Relaxed crystal structures

BaCa2O3 (P-3m1), relaxed in r2SCAN0:
{"group": "P-3m1", "cell": {"a": 3.533, "c": 8.81}, "sites": [["Ba", "1a", 0, 0, 0], ["Ca", "2d", "1/3", "2/3", 0.3474], ["O", "1b", 0, 0, 0.5], ["O", "2d", "1/3", "2/3", 0.805]]}

Ba9Ca17PdO27 (P3m1), relaxed in r2SCAN0:
{"group": "P3m1", "cell": {"a": 10.578, "c": 8.77}, "sites": [["Ba", "3d", 0.1111, 0.8889, 0], ["Ba", "3d", 0.4451, 0.5549, 0.0024], ["Ba", "3d", 0.7764, 0.2236, 0.9964], ["Ca", "1a", 0, 0, 0.6521], ["Ca", "1b", "1/3", "2/3", 0.6544], ["Ca", "3d", 0.2219, 0.7781, 0.3485], ["Ca", "3d", 0.5576, 0.4424, 0.3519], ["Ca", "3d", 0.889, 0.111, 0.3464], ["Ca", "6e", 0.3352, 0.0018, 0.6526], ["Pd", "1c", "2/3", "1/3", 0.6571], ["O", "1a", 0, 0, 0.1966], ["O", "1b", "1/3", "2/3", 0.1931], ["O", "1c", "2/3", "1/3", 0.1967], ["O", "3d", 0.1111, 0.8889, 0.5], ["O", "3d", 0.2223, 0.7777, 0.8066], ["O", "3d", 0.4445, 0.5555, 0.5005], ["O", "3d", 0.5561, 0.4439, 0.8015], ["O", "3d", 0.7773, 0.2227, 0.5023], ["O", "3d", 0.8885, 0.1115, 0.8053], ["O", "6e", 0.3336, 0.0012, 0.1953]]}

Ba9Ca17PdO27 (Cm), no spin, relaxed in r2SCAN0:
{"group": "Cm", "cell": {"a": 18.572, "b": 10.465, "c": 8.765, "beta": 91.26}, "sites": [["Ba", "2a", 0.1111, 0, 0], ["Ba", "2a", 0.4348, 0, 0.0131], ["Ba", "2a", 0.7785, 0, -0.0061], ["Ba", "4b", 0.1098, 0.3409, -0.0085], ["Ba", "4b", 0.4464, 0.33, -0.0058], ["Ba", "4b", 0.7732, 0.3286, -0.0001], ["Ca", "2a", 0.2209, 0, 0.3472], ["Ca", "2a", 0.5577, 0, 0.3502], ["Ca", "2a", 0.8936, 0, 0.3379], ["Ca", "4b", 0.2239, 0.3406, 0.3513], ["Ca", "4b", 0.5556, 0.3325, 0.3434], ["Ca", "4b", 0.8882, 0.332, 0.3484], ["Ca", "2a", 0.0014, 0, 0.649], ["Ca", "2a", 0.3311, 0, 0.6548], ["Pd", "2a", 0.666, 0, 0.6531], ["Ca", "4b", -0.0019, 0.3385, 0.6572], ["Ca", "4b", 0.3332, 0.3385, 0.6461], ["Ca", "4b", 0.6663, 0.3291, 0.6501], ["O", "2a", 0.0035, 0, 0.1932], ["O", "2a", 0.3245, 0, 0.195], ["O", "2a", 0.6695, 0, 0.1944], ["O", "4b", 0.0021, 0.3346, 0.1978], ["O", "4b", 0.3369, 0.3298, 0.1837], ["O", "4b", 0.6645, 0.3285, 0.1964], ["O", "2a", 0.1108, 0, 0.4986], ["O", "2a", 0.4431, 0, 0.4993], ["O", "2a", 0.7941, 0, 0.4759], ["O", "4b", 0.6154, 0.1496, 0.5153], ["O", "4b", 0.4475, 0.3304, 0.4977], ["O", "4b", 0.7769, 0.3313, 0.4988], ["O", "2a", 0.2216, 0, 0.8038], ["O", "2a", 0.5319, 0, 0.8317], ["O", "2a", 0.8892, 0, 0.8044], ["O", "4b", 0.7169, 0.1487, 0.7847], ["O", "4b", 0.5574, 0.3321, 0.8017], ["O", "4b", 0.8824, 0.3282, 0.8052]]}

Ba9Ca17PdO27 (P3m1), relaxed in PBEsol:
{"group": "P3m1", "cell": {"a": 10.549, "c": 8.727}, "sites": [["Ba", "3d", 0.1111, 0.8889, 0], ["Ba", "3d", 0.4451, 0.5549, 0.0027], ["Ba", "3d", 0.776, 0.224, 0.9962], ["Ca", "1a", 0, 0, 0.6522], ["Ca", "1b", "1/3", "2/3", 0.6548], ["Ca", "3d", 0.2218, 0.7782, 0.3484], ["Ca", "3d", 0.5579, 0.4421, 0.353], ["Ca", "3d", 0.8891, 0.1109, 0.3459], ["Ca", "6e", 0.3348, 0.0015, 0.6529], ["Pd", "1c", "2/3", "1/3", 0.6619], ["O", "1a", 0, 0, 0.197], ["O", "1b", "1/3", "2/3", 0.1925], ["O", "1c", "2/3", "1/3", 0.1985], ["O", "3d", 0.1111, 0.8889, 0.5003], ["O", "3d", 0.2223, 0.7777, 0.8067], ["O", "3d", 0.4445, 0.5555, 0.5003], ["O", "3d", 0.5546, 0.4454, 0.8026], ["O", "3d", 0.7786, 0.2214, 0.5016], ["O", "3d", 0.8883, 0.1117, 0.8059], ["O", "6e", 0.3335, 0.0014, 0.1949]]}

Ba9Ca17ZnO27 (P3m1), relaxed in r2SCAN0:
{"group": "P3m1", "cell": {"a": 10.575, "c": 8.791}, "sites": [["Ba", "3d", 0.111, 0.889, 0], ["Ba", "3d", 0.4459, 0.5541, 0.0014], ["Ba", "3d", 0.7781, 0.2219, 0.0078], ["Ca", "1a", 0, 0, 0.6531], ["Ca", "1b", "1/3", "2/3", 0.6553], ["Ca", "3d", 0.2218, 0.7782, 0.3489], ["Ca", "3d", 0.5579, 0.4421, 0.3579], ["Ca", "3d", 0.8894, 0.1106, 0.3479], ["Ca", "6e", 0.3351, 0.0044, 0.6524], ["Zn", "1c", "2/3", "1/3", 0.7023], ["O", "1a", 0, 0, 0.1951], ["O", "1b", "1/3", "2/3", 0.1886], ["O", "1c", "2/3", "1/3", 0.1987], ["O", "3d", 0.111, 0.889, 0.5013], ["O", "3d", 0.2224, 0.7776, 0.8084], ["O", "3d", 0.4445, 0.5555, 0.5023], ["O", "3d", 0.564, 0.436, 0.7977], ["O", "3d", 0.7821, 0.2179, 0.4971], ["O", "3d", 0.8882, 0.1118, 0.8068], ["O", "6e", 0.0006, 0.334, 0.1951]]}

Ba9Ca17SnO27 (P3m1), relaxed in r2SCAN0:
{"group": "P3m1", "cell": {"a": 10.648, "c": 8.805}, "sites": [["Ba", "3d", 0.1118, 0.8882, 0], ["Ba", "3d", 0.4404, 0.5596, 0.0099], ["Ba", "3d", 0.7752, 0.2248, 0.9865], ["Ca", "1a", 0, 0, 0.6526], ["Ca", "1b", "1/3", "2/3", 0.6566], ["Ca", "3d", 0.2221, 0.7779, 0.3521], ["Ca", "3d", 0.5551, 0.4449, 0.3401], ["Ca", "3d", 0.8897, 0.1103, 0.3449], ["Ca", "6e", 0.006, 0.3399, 0.6581], ["Sn", "1c", "2/3", "1/3", 0.6353], ["O", "1a", 0, 0, 0.1975], ["O", "1b", "1/3", "2/3", 0.2166], ["O", "1c", "2/3", "1/3", 0.1922], ["O", "3d", 0.1111, 0.8889, 0.5005], ["O", "3d", 0.2219, 0.7781, 0.8038], ["O", "3d", 0.4454, 0.5546, 0.5008], ["O", "3d", 0.5361, 0.4639, 0.8202], ["O", "3d", 0.7683, 0.2317, 0.5046], ["O", "3d", 0.8883, 0.1117, 0.8047], ["O", "6e", 0.3329, 0.0028, 0.1962]]}

Ba9Ca17SnO27 (P3m1), no spin, relaxed in r2SCAN0:
{"group": "P3m1", "cell": {"a": 10.646, "c": 8.821}, "sites": [["Ba", "3d", 0.1114, 0.8886, -0.003], ["Ba", "3d", 0.4447, 0.5553, 0], ["Ba", "3d", 0.7789, 0.2211, 0.0128], ["Ca", "1a", 0, 0, 0.6519], ["Ca", "1b", "1/3", "2/3", 0.6529], ["Ca", "3d", 0.222, 0.778, 0.3465], ["Ca", "3d", 0.5566, 0.4434, 0.3569], ["Ca", "3d", 0.8913, 0.1087, 0.3444], ["Ca", "6e", 0.3295, 0.0015, 0.6499], ["Sn", "1c", "2/3", "1/3", 0.6746], ["O", "1a", 0, 0, 0.1883], ["O", "1b", "1/3", "2/3", 0.1916], ["O", "1c", "2/3", "1/3", 0.2026], ["O", "3d", 0.1106, 0.8894, 0.5001], ["O", "3d", 0.2221, 0.7779, 0.8046], ["O", "3d", 0.4452, 0.5548, 0.5016], ["O", "3d", 0.5627, 0.4373, 0.8071], ["O", "3d", 0.7917, 0.2083, 0.4909], ["O", "3d", 0.8886, 0.1114, 0.8065], ["O", "6e", 0.0029, 0.3362, 0.1927]]}

Ba9Ca17CrO27 (Cm), relaxed in r2SCAN0:
{"group": "Cm", "cell": {"a": 18.44, "b": 10.503, "c": 8.777, "beta": 90.66}, "sites": [["Ba", "2a", 0, 0, 0], ["Ba", "2a", 0.3282, 0, 0.0072], ["Ba", "2a", 0.6612, 0, 0.0131], ["Ba", "4b", 0.1644, 0.1705, 0.0072], ["Ba", "4b", 0.3285, 0.3378, 0.0122], ["Ba", "4b", 0.4936, 0.1683, 0.0097], ["Ca", "2a", 0.1073, 0, 0.3529], ["Ca", "2a", 0.2178, 0, 0.6595], ["Ca", "2a", 0.4383, 0, 0.3563], ["Ca", "2a", 0.5484, 0, 0.6644], ["Ca", "2a", 0.8814, 0, 0.6565], ["Ca", "4b", 0.0505, 0.1673, 0.659], ["Ca", "4b", 0.1062, 0.3365, 0.3583], ["Ca", "4b", 0.216, 0.3379, 0.6576], ["Ca", "4b", 0.2727, 0.1713, 0.3562], ["Ca", "4b", 0.3836, 0.1672, 0.6616], ["Ca", "4b", 0.4399, 0.337, 0.3516], ["Cr", "2a", 0.7714, 0, 0.3552], ["O", "2a", 0.1113, 0, 0.8143], ["O", "2a", 0.2172, 0, 0.2012], ["O", "2a", 0.3283, 0, 0.5078], ["O", "2a", 0.4373, 0, 0.8117], ["O", "2a", 0.5498, 0, 0.2024], ["O", "2a", 0.6532, 0, 0.5194], ["O", "2a", 0.7707, 0, 0.813], ["O", "2a", 0.8973, 0, 0.1869], ["O", "2a", 0.9958, 0, 0.5072], ["O", "4b", 0.0543, 0.1699, 0.201], ["O", "4b", 0.1042, 0.3314, 0.8177], ["O", "4b", 0.1618, 0.1676, 0.5075], ["O", "4b", 0.2217, 0.3497, 0.2191], ["O", "4b", 0.274, 0.1694, 0.8104], ["O", "4b", 0.3238, 0.3481, 0.4946], ["O", "4b", 0.3826, 0.1675, 0.2039], ["O", "4b", 0.4378, 0.3338, 0.8097], ["O", "4b", 0.4932, 0.1684, 0.5084]]}

Ba9Ca17MgO27 (P3m1), relaxed in r2SCAN0:
{"group": "P3m1", "cell": {"a": 10.558, "c": 8.781}, "sites": [["Ba", "3d", 0.1109, 0.8891, 0], ["Ba", "3d", 0.446, 0.554, 0.0009], ["Ba", "3d", 0.777, 0.223, 0.9975], ["Ca", "1a", 0, 0, 0.6521], ["Ca", "1b", "1/3", "2/3", 0.6543], ["Ca", "3d", 0.2219, 0.7781, 0.348], ["Ca", "3d", 0.5575, 0.4425, 0.3512], ["Ca", "3d", 0.8888, 0.1112, 0.3469], ["Ca", "6e", 0.3364, 0.0033, 0.6522], ["Mg", "1c", "2/3", "1/3", 0.6603], ["O", "1a", 0, 0, 0.197], ["O", "1b", "1/3", "2/3", 0.189], ["O", "1c", "2/3", "1/3", 0.1945], ["O", "3d", 0.1112, 0.8888, 0.4998], ["O", "3d", 0.2225, 0.7775, 0.8077], ["O", "3d", 0.4442, 0.5558, 0.5006], ["O", "3d", 0.5618, 0.4382, 0.7961], ["O", "3d", 0.7744, 0.2256, 0.5042], ["O", "3d", 0.8886, 0.1114, 0.8047], ["O", "6e", 0.3333, 0.0007, 0.1956]]}

Ba9Ca17ScO27 (P3m1), relaxed in r2SCAN0:
{"group": "P3m1", "cell": {"a": 10.509, "c": 8.83}, "sites": [["Ba", "3d", 0.1109, 0.8891, 0], ["Ba", "3d", 0.4458, 0.5542, 0.0017], ["Ba", "3d", 0.7776, 0.2224, 0.0011], ["Ca", "1a", 0, 0, 0.654], ["Ca", "1b", "1/3", "2/3", 0.6547], ["Ca", "3d", 0.222, 0.778, 0.3479], ["Ca", "3d", 0.5562, 0.4438, 0.3486], ["Ca", "3d", 0.8898, 0.1102, 0.3464], ["Ca", "6e", 0.3345, 0.0014, 0.6533], ["Sc", "1c", "2/3", "1/3", 0.6551], ["O", "1a", 0, 0, 0.201], ["O", "1b", "1/3", "2/3", 0.1903], ["O", "1c", "2/3", "1/3", 0.1963], ["O", "3d", 0.1112, 0.8888, 0.5004], ["O", "3d", 0.2223, 0.7777, 0.8055], ["O", "3d", 0.4445, 0.5555, 0.5015], ["O", "3d", 0.5666, 0.4334, 0.7888], ["O", "3d", 0.769, 0.231, 0.5107], ["O", "3d", 0.8884, 0.1116, 0.8023], ["O", "6e", 0.3337, 0.0015, 0.1996]]}

Ba9Ca17MnO27 (P3m1), relaxed in r2SCAN0:
{"group": "P3m1", "cell": {"a": 10.572, "c": 8.782}, "sites": [["Ba", "3d", 0.111, 0.889, 0], ["Ba", "3d", 0.4454, 0.5546, 0.0011], ["Ba", "3d", 0.7771, 0.2229, 0.998], ["Ca", "1a", 0, 0, 0.6523], ["Ca", "1b", "1/3", "2/3", 0.654], ["Ca", "3d", 0.222, 0.778, 0.348], ["Ca", "3d", 0.5572, 0.4428, 0.3509], ["Ca", "3d", 0.8889, 0.1111, 0.347], ["Ca", "6e", 0.3355, 0.0023, 0.6524], ["Mn", "1c", "2/3", "1/3", 0.6583], ["O", "1a", 0, 0, 0.1964], ["O", "1b", "1/3", "2/3", 0.1911], ["O", "1c", "2/3", "1/3", 0.1952], ["O", "3d", 0.1111, 0.8889, 0.4999], ["O", "3d", 0.2224, 0.7776, 0.8069], ["O", "3d", 0.4443, 0.5557, 0.5004], ["O", "3d", 0.5591, 0.4409, 0.7991], ["O", "3d", 0.7759, 0.2241, 0.5028], ["O", "3d", 0.8886, 0.1114, 0.8049], ["O", "6e", 0.3334, 0.0007, 0.1954]]}

Ba9Ca17VO27 (P3m1), relaxed in r2SCAN0:
{"group": "P3m1", "cell": {"a": 10.56, "c": 8.769}, "sites": [["Ba", "3d", 0.111, 0.889, 0], ["Ba", "3d", 0.4459, 0.5541, 0.001], ["Ba", "3d", 0.7765, 0.2235, 0.9956], ["Ca", "1a", 0, 0, 0.652], ["Ca", "1b", "1/3", "2/3", 0.6541], ["Ca", "3d", 0.2219, 0.7781, 0.3479], ["Ca", "3d", 0.5577, 0.4423, 0.3513], ["Ca", "3d", 0.8888, 0.1112, 0.3466], ["Ca", "6e", 0.3361, 0.0027, 0.6521], ["V", "1c", "2/3", "1/3", 0.6566], ["O", "1a", 0, 0, 0.1973], ["O", "1b", "1/3", "2/3", 0.1893], ["O", "1c", "2/3", "1/3", 0.1952], ["O", "3d", 0.1112, 0.8888, 0.4997], ["O", "3d", 0.2224, 0.7776, 0.8073], ["O", "3d", 0.4442, 0.5558, 0.5002], ["O", "3d", 0.56, 0.44, 0.7961], ["O", "3d", 0.7741, 0.2259, 0.5057], ["O", "3d", 0.8886, 0.1114, 0.8048], ["O", "6e", 0.3335, 0.0012, 0.1957]]}
